Relaxed structures: Pm-3m BaZrO3(100) on Fd-3m Ge(110)

4 cells of BaZrO3(100) on 3 of Ge(110), with [011] along [001]; the film is strained by +1.2% and −4.6% in the plane and +1.2% along its normal. The learned potential PET-MAD placed the film on the substrate, for up to three pairs of terminations. DFT then relaxed up to 6 Å on each side of the interface, with the rest of the substrate held and the rest of the film rigid, and the same atoms of each slab alone.

The interface (20 Ba, 66 Ge, 6 H, 60 O and 20 Zr atoms), relaxed in r2SCAN+rVV10:
172
Lattice="0 5.658 0 -12.0024 0 0 0 0 56" pbc="T T F"
H -11.991 1.942 6.511
H -7.991 1.942 6.511
H -3.99 1.942 6.511
H -10.001 5.136 6.507
H -6 5.136 6.507
H -1.999 5.136 6.507
Ge -11.999 2.852 7.753
Ge -7.998 2.852 7.753
Ge -3.997 2.852 7.753
Ge -9.998 4.229 7.753
Ge -5.997 4.229 7.753
Ge -1.997 4.229 7.753
Ge -9.998 0.001 9.725
Ge -5.998 0.001 9.725
Ge -1.997 0.001 9.725
Ge -11.998 1.418 9.724
Ge -7.998 1.418 9.724
Ge -3.997 1.418 9.724
Ge -12.001 2.829 11.727
Ge -8 2.829 11.727
Ge -3.999 2.829 11.727
Ge -9.999 4.246 11.726
Ge -5.999 4.246 11.726
Ge -1.998 4.246 11.726
Ge -10.002 0 13.727
Ge -6.001 0 13.727
Ge -2 0 13.727
Ge -8.002 1.415 13.727
Ge -4.001 1.415 13.727
Ge 0 1.415 13.727
Ge -8.002 2.829 15.728
Ge -4.001 2.829 15.728
Ge 0 2.829 15.728
Ge -10.002 4.244 15.728
Ge -6.001 4.244 15.728
Ge -2 4.244 15.728
Ge -10.002 0 17.728
Ge -6.001 0 17.728
Ge -2 0 17.728
Ge -8.002 1.415 17.728
Ge -4.001 1.415 17.728
Ge 0 1.415 17.728
Ge -8.002 2.829 19.729
Ge -4.001 2.829 19.729
Ge 0 2.829 19.729
Ge -10.002 4.244 19.729
Ge -6.001 4.244 19.729
Ge -2 4.244 19.729
Ge -10.002 0 21.729
Ge -6.001 0 21.729
Ge -2 0 21.729
Ge -8.002 1.415 21.729
Ge -4.001 1.415 21.729
Ge 0 1.415 21.729
Ge 0.001 2.813 23.738
Ge -7.986 2.862 23.714
Ge -2.013 4.211 23.706
Ge -5.975 4.266 23.73
Ge -4.018 2.79 23.791
Ge -10.017 4.256 23.752
Ge -9.984 0.08 25.749
Ge -7.969 1.459 25.696
Ge -2.028 5.586 25.706
Ge -0.067 1.39 25.758
Ge -6.005 5.63 25.785
Ge -4.005 1.423 25.875
Ge -0.138 3.18 27.413
Ge -9.897 3.974 27.415
Ge -6.085 3.946 27.526
Ge -8.022 2.477 27.939
Ge -3.832 2.951 27.882
Ge -2.032 4.655 27.954
O -3.884 2.259 29.587
Zr -2.341 0.798 30.446
O -9.888 5.113 30.411
Zr -8.407 0.887 30.489
O -0.95 2.319 30.545
Zr -11.382 3.686 30.511
Zr -5.455 3.731 30.503
O -9.899 2.282 30.631
O -6.905 5.068 30.631
O -3.899 5.096 30.624
O -6.805 2.219 30.756
O -0.868 5.152 30.774
Ba -11.366 0.878 32.517
O -2.58 1.026 32.488
O -5.2 3.577 32.536
Ba -8.422 3.688 32.523
O -8.475 0.827 32.556
Ba -5.418 0.83 32.568
O -11.328 3.692 32.558
Ba -2.356 3.73 32.554
O -6.981 2.363 34.649
O -6.799 5.186 34.624
O -0.837 5.189 34.602
Zr -8.403 0.863 34.67
Zr -2.41 0.879 34.666
O -9.979 2.195 34.706
O -0.975 2.359 34.666
Zr -11.391 3.696 34.678
Zr -5.382 3.68 34.675
O -9.817 5.022 34.721
O -3.799 5.014 34.685
O -3.992 2.176 34.773
Ba -11.399 0.864 36.781
O -8.398 0.864 36.781
Ba -5.397 0.864 36.781
O -2.397 0.864 36.781
O -11.399 3.693 36.781
Ba -8.398 3.693 36.781
O -5.397 3.693 36.781
Ba -2.397 3.693 36.781
Zr -8.398 0.864 38.903
Zr -2.397 0.864 38.903
O -9.898 2.279 38.903
O -6.898 2.279 38.903
O -3.897 2.279 38.903
O -0.896 2.279 38.903
Zr -11.399 3.693 38.903
Zr -5.397 3.693 38.903
O -9.898 5.108 38.903
O -6.898 5.108 38.903
O -3.897 5.108 38.903
O -0.896 5.108 38.903
Ba -11.399 0.864 41.024
O -8.398 0.864 41.024
Ba -5.397 0.864 41.024
O -2.397 0.864 41.024
O -11.399 3.693 41.024
Ba -8.398 3.693 41.024
O -5.397 3.693 41.024
Ba -2.397 3.693 41.024
Zr -8.398 0.864 43.146
Zr -2.397 0.864 43.146
O -9.898 2.279 43.146
O -6.898 2.279 43.146
O -3.897 2.279 43.146
O -0.896 2.279 43.146
Zr -11.399 3.693 43.146
Zr -5.397 3.693 43.146
O -9.898 5.108 43.146
O -6.898 5.108 43.146
O -3.897 5.108 43.146
O -0.896 5.108 43.146
Ba -11.397 0.865 45.236
Ba -5.396 0.865 45.236
Ba -8.396 3.694 45.236
Ba -2.395 3.694 45.236
O -8.396 0.864 45.254
O -2.395 0.864 45.254
O -11.397 3.693 45.254
O -5.396 3.693 45.254
Zr -8.397 0.863 47.421
Zr -2.396 0.863 47.421
O -9.903 2.273 47.397
O -6.897 2.275 47.4
O -3.902 2.273 47.397
O -0.896 2.275 47.4
Zr -11.397 3.692 47.421
Zr -5.396 3.692 47.421
O -9.898 5.104 47.4
O -6.902 5.102 47.397
O -3.897 5.104 47.4
O -0.901 5.102 47.397
Ba -11.389 0.867 49.367
Ba -5.388 0.867 49.367
Ba -8.389 3.696 49.367
Ba -2.388 3.696 49.367
O -8.402 0.858 49.484
O -2.401 0.858 49.484
O -11.403 3.687 49.484
O -5.402 3.687 49.484

The strained slab of Pm-3m BaZrO3(100) alone (20 Ba, 60 O and 20 Zr atoms), relaxed in r2SCAN+rVV10:
100
Lattice="0 5.658 0 -12.0024 0 0 0 0 33.6" pbc="T T F"
Zr -8.409 0.876 7.348
O -9.883 2.312 7.316
O -6.881 2.266 7.308
O -3.882 2.313 7.315
O -0.878 2.263 7.303
Zr -11.409 3.704 7.35
Zr -5.408 3.707 7.349
O -9.928 5.14 7.297
O -6.926 5.097 7.315
O -3.924 5.139 7.303
O -0.927 5.094 7.322
Zr -2.408 0.876 7.35
Ba -11.408 0.877 9.285
Ba -5.407 0.879 9.284
Ba -8.407 3.708 9.284
Ba -2.407 3.709 9.286
O -8.408 0.872 9.359
O -2.408 0.876 9.361
O -11.401 3.704 9.361
O -5.403 3.707 9.361
Zr -8.409 0.876 11.499
Zr -2.408 0.877 11.499
O -10.06 2.134 11.49
O -4.061 2.133 11.489
O -7.058 2.446 11.483
O -1.056 2.445 11.484
Zr -11.409 3.706 11.498
Zr -5.408 3.707 11.499
O -9.752 4.96 11.489
O -3.75 4.96 11.488
O -6.754 5.277 11.49
O -0.754 5.275 11.488
Ba -11.408 0.877 13.6
O -8.407 0.877 13.6
Ba -5.406 0.877 13.6
O -2.406 0.877 13.6
O -11.408 3.706 13.6
Ba -8.407 3.706 13.6
O -5.406 3.706 13.6
Ba -2.406 3.706 13.6
Zr -8.407 0.877 15.722
Zr -2.406 0.877 15.722
O -9.907 2.292 15.722
O -6.907 2.292 15.722
O -3.906 2.292 15.722
O -0.905 2.292 15.722
Zr -11.408 3.706 15.722
Zr -5.406 3.706 15.722
O -9.907 5.121 15.722
O -6.907 5.121 15.722
O -3.906 5.121 15.722
O -0.905 5.121 15.722
Ba -11.408 0.877 17.843
O -8.407 0.877 17.843
Ba -5.406 0.877 17.843
O -2.406 0.877 17.843
O -11.408 3.706 17.843
Ba -8.407 3.706 17.843
O -5.406 3.706 17.843
Ba -2.406 3.706 17.843
Zr -8.407 0.877 19.965
Zr -2.406 0.877 19.965
O -9.907 2.292 19.965
O -6.907 2.292 19.965
O -3.906 2.292 19.965
O -0.905 2.292 19.965
Zr -11.408 3.706 19.965
Zr -5.406 3.706 19.965
O -9.907 5.121 19.965
O -6.907 5.121 19.965
O -3.906 5.121 19.965
O -0.905 5.121 19.965
Ba -11.406 0.878 22.055
O -8.405 0.877 22.073
Ba -5.405 0.878 22.055
O -2.404 0.877 22.073
O -11.406 3.706 22.073
Ba -8.406 3.707 22.055
O -5.405 3.706 22.073
Ba -2.404 3.707 22.055
Zr -8.406 0.876 24.239
Zr -2.405 0.876 24.239
O -9.912 2.286 24.216
O -6.906 2.288 24.219
O -3.911 2.286 24.216
O -0.905 2.288 24.219
Zr -11.406 3.705 24.239
Zr -5.405 3.705 24.239
O -9.907 5.117 24.219
O -6.912 5.115 24.216
O -3.906 5.117 24.219
O -0.91 5.115 24.216
Ba -11.399 0.88 26.186
Ba -5.397 0.88 26.186
Ba -8.398 3.709 26.186
Ba -2.397 3.709 26.186
O -8.411 0.871 26.303
O -2.41 0.871 26.303
O -11.412 3.7 26.303
O -5.411 3.7 26.303

The interface (20 Ba, 66 Ge, 6 H, 60 O and 20 Zr atoms), relaxed in r2SCAN+rVV10:
172
Lattice="0 5.658 0 -12.0024 0 0 0 0 57.6" pbc="T T F"
H -11.991 1.942 7.019
H -7.991 1.942 7.019
H -3.99 1.942 7.019
H -10.001 5.136 7.015
H -6 5.136 7.015
H -1.999 5.136 7.015
Ge -11.999 2.852 8.261
Ge -7.998 2.852 8.261
Ge -3.997 2.852 8.261
Ge -9.998 4.229 8.261
Ge -5.997 4.229 8.261
Ge -1.997 4.229 8.261
Ge -9.998 0.001 10.232
Ge -5.998 0.001 10.232
Ge -1.997 0.001 10.232
Ge -11.998 1.418 10.232
Ge -7.998 1.418 10.232
Ge -3.997 1.418 10.232
Ge -12.001 2.829 12.235
Ge -8 2.829 12.235
Ge -3.999 2.829 12.235
Ge -9.999 4.246 12.234
Ge -5.999 4.246 12.234
Ge -1.998 4.246 12.234
Ge -10.002 0 14.235
Ge -6.001 0 14.235
Ge -2 0 14.235
Ge -8.002 1.415 14.235
Ge -4.001 1.415 14.235
Ge 0 1.415 14.235
Ge -8.002 2.829 16.236
Ge -4.001 2.829 16.236
Ge 0 2.829 16.236
Ge -10.002 4.244 16.236
Ge -6.001 4.244 16.236
Ge -2 4.244 16.236
Ge -10.002 0 18.236
Ge -6.001 0 18.236
Ge -2 0 18.236
Ge -8.002 1.415 18.236
Ge -4.001 1.415 18.236
Ge 0 1.415 18.236
Ge -8.002 2.829 20.236
Ge -4.001 2.829 20.236
Ge 0 2.829 20.236
Ge -10.002 4.244 20.236
Ge -6.001 4.244 20.236
Ge -2 4.244 20.236
Ge -10.002 0 22.237
Ge -6.001 0 22.237
Ge -2 0 22.237
Ge -8.002 1.415 22.237
Ge -4.001 1.415 22.237
Ge 0 1.415 22.237
Ge -4 2.842 24.248
Ge -10.002 4.231 24.249
Ge -7.996 2.808 24.258
Ge -0.004 2.807 24.259
Ge -6.005 4.268 24.259
Ge -1.996 4.267 24.26
Ge -10.002 0.006 26.26
Ge -3.998 1.416 26.263
Ge -11.998 1.457 26.332
Ge -8.005 1.456 26.328
Ge -5.992 5.619 26.331
Ge -2.007 5.615 26.334
Ge -3.996 3.365 27.785
Ge -10.005 3.715 27.781
Ge -7.926 2.687 28.498
Ge -0.081 2.691 28.501
Ge -6.08 4.388 28.502
Ge -1.92 4.398 28.515
O -6.99 3.563 31.537
O -0.987 3.562 31.535
O -9.978 0.721 31.552
Ba -7.006 0.74 31.56
Ba -1.008 0.74 31.561
O -3.982 0.77 31.552
Ba -9.995 3.552 31.587
Ba -4.013 3.591 31.589
Zr -9.996 0.734 33.597
Zr -3.992 0.748 33.598
O -8.267 1.924 33.627
O -2.258 1.922 33.639
O -11.264 2.389 33.63
O -5.268 2.389 33.644
Zr -6.995 3.569 33.608
Zr -0.993 3.569 33.603
O -8.716 4.749 33.64
O -2.718 4.751 33.626
O -11.725 5.216 33.627
O -5.715 5.212 33.617
O -9.993 0.74 35.766
Ba -6.991 0.74 35.784
O -3.992 0.738 35.766
Ba -0.99 0.74 35.787
Ba -9.994 3.567 35.79
O -6.991 3.571 35.762
Ba -3.989 3.572 35.79
O -0.989 3.571 35.761
Zr -9.992 0.741 37.881
Zr -3.991 0.741 37.881
O -11.492 2.155 37.881
O -8.492 2.155 37.881
O -5.491 2.155 37.881
O -2.491 2.155 37.881
Zr -6.991 3.57 37.881
Zr -0.99 3.57 37.881
O -11.492 4.984 37.881
O -8.492 4.984 37.881
O -5.491 4.984 37.881
O -2.491 4.984 37.881
O -9.992 0.741 40.002
Ba -6.991 0.741 40.002
O -3.991 0.741 40.002
Ba -0.99 0.741 40.002
Ba -9.992 3.57 40.002
O -6.991 3.57 40.002
Ba -3.991 3.57 40.002
O -0.99 3.57 40.002
Zr -9.992 0.741 42.124
Zr -3.991 0.741 42.124
O -11.492 2.155 42.124
O -8.492 2.155 42.124
O -5.491 2.155 42.124
O -2.491 2.155 42.124
Zr -6.991 3.57 42.124
Zr -0.99 3.57 42.124
O -11.492 4.984 42.124
O -8.492 4.984 42.124
O -5.491 4.984 42.124
O -2.491 4.984 42.124
O -9.992 0.741 44.245
Ba -6.991 0.741 44.245
O -3.991 0.741 44.245
Ba -0.99 0.741 44.245
Ba -9.992 3.57 44.245
O -6.991 3.57 44.245
Ba -3.991 3.57 44.245
O -0.99 3.57 44.245
Zr -9.995 0.74 46.345
Zr -3.993 0.74 46.345
O -11.492 2.155 46.35
O -5.491 2.155 46.35
Zr -6.994 3.569 46.345
Zr -0.993 3.569 46.345
O -8.492 4.984 46.35
O -2.49 4.984 46.35
O -8.49 2.153 46.354
O -2.488 2.153 46.354
O -11.49 4.982 46.354
O -5.489 4.982 46.354
O -9.989 0.739 48.48
Ba -6.993 0.741 48.543
O -3.988 0.739 48.48
Ba -0.992 0.741 48.543
Ba -9.994 3.57 48.543
O -6.989 3.568 48.48
Ba -3.993 3.57 48.543
O -0.987 3.568 48.48
Zr -9.994 0.738 50.488
Zr -3.993 0.738 50.488
O -11.489 2.154 50.519
O -8.487 2.151 50.531
O -5.488 2.154 50.519
O -2.486 2.151 50.531
Zr -6.994 3.567 50.488
Zr -0.993 3.567 50.488
O -11.488 4.98 50.531
O -8.489 4.983 50.519
O -5.486 4.98 50.531
O -2.487 4.983 50.519

The strained slab of Pm-3m BaZrO3(100) alone (20 Ba, 60 O and 20 Zr atoms), relaxed in r2SCAN+rVV10:
100
Lattice="0 5.658 0 -12.0024 0 0 0 0 32" pbc="T T F"
O -10.062 0.746 6.507
O -4.062 0.745 6.507
O -6.93 3.569 6.506
O -0.928 3.568 6.507
Ba -6.949 0.752 6.567
Ba -0.947 0.753 6.568
Ba -10.014 3.583 6.568
Ba -4.012 3.584 6.568
Zr -9.99 0.748 8.566
Zr -3.989 0.748 8.566
O -11.731 1.916 8.613
O -5.731 1.914 8.612
O -8.73 2.406 8.566
O -2.728 2.405 8.565
Zr -6.989 3.576 8.565
Zr -0.988 3.576 8.566
O -11.253 4.745 8.608
O -5.25 4.744 8.609
O -8.254 5.234 8.561
O -2.253 5.233 8.561
O -9.979 0.746 10.724
O -3.978 0.746 10.724
O -7.005 3.577 10.724
O -1.004 3.577 10.724
Ba -6.992 0.743 10.767
Ba -0.991 0.743 10.767
Ba -9.99 3.572 10.767
Ba -3.989 3.572 10.767
Zr -9.993 0.745 12.848
Zr -3.991 0.745 12.848
O -11.493 2.159 12.848
O -8.492 2.159 12.848
O -5.492 2.159 12.848
O -2.491 2.159 12.848
Zr -6.992 3.574 12.848
Zr -0.991 3.574 12.848
O -11.493 4.988 12.848
O -8.492 4.988 12.848
O -5.492 4.988 12.848
O -2.491 4.988 12.848
O -9.993 0.745 14.97
Ba -6.992 0.745 14.97
O -3.991 0.745 14.97
Ba -0.991 0.745 14.97
Ba -9.993 3.574 14.97
O -6.992 3.574 14.97
Ba -3.991 3.574 14.97
O -0.991 3.574 14.97
Zr -9.993 0.745 17.091
Zr -3.991 0.745 17.091
O -11.493 2.159 17.091
O -8.492 2.159 17.091
O -5.492 2.159 17.091
O -2.491 2.159 17.091
Zr -6.992 3.574 17.091
Zr -0.991 3.574 17.091
O -11.493 4.988 17.091
O -8.492 4.988 17.091
O -5.492 4.988 17.091
O -2.491 4.988 17.091
O -9.993 0.745 19.213
Ba -6.992 0.745 19.213
O -3.991 0.745 19.213
Ba -0.991 0.745 19.213
Ba -9.993 3.574 19.213
O -6.992 3.574 19.213
Ba -3.991 3.574 19.213
O -0.991 3.574 19.213
Zr -9.995 0.744 21.312
Zr -3.994 0.744 21.312
O -11.493 2.159 21.317
O -8.49 2.157 21.321
O -5.492 2.159 21.317
O -2.489 2.157 21.321
Zr -6.994 3.573 21.312
Zr -0.993 3.573 21.312
O -11.491 4.986 21.321
O -8.492 4.988 21.317
O -5.49 4.986 21.321
O -2.491 4.988 21.317
O -9.99 0.743 23.448
O -3.989 0.743 23.448
O -6.989 3.572 23.448
O -0.988 3.572 23.448
Ba -6.994 0.745 23.51
Ba -0.993 0.745 23.51
Ba -9.995 3.574 23.51
Ba -3.993 3.574 23.51
Zr -9.995 0.743 25.455
Zr -3.994 0.743 25.455
O -11.49 2.158 25.486
O -8.488 2.155 25.498
O -5.489 2.158 25.486
O -2.486 2.155 25.498
Zr -6.994 3.571 25.455
Zr -0.993 3.571 25.455
O -11.488 4.984 25.498
O -8.489 4.987 25.486
O -5.487 4.984 25.498
O -2.488 4.987 25.486
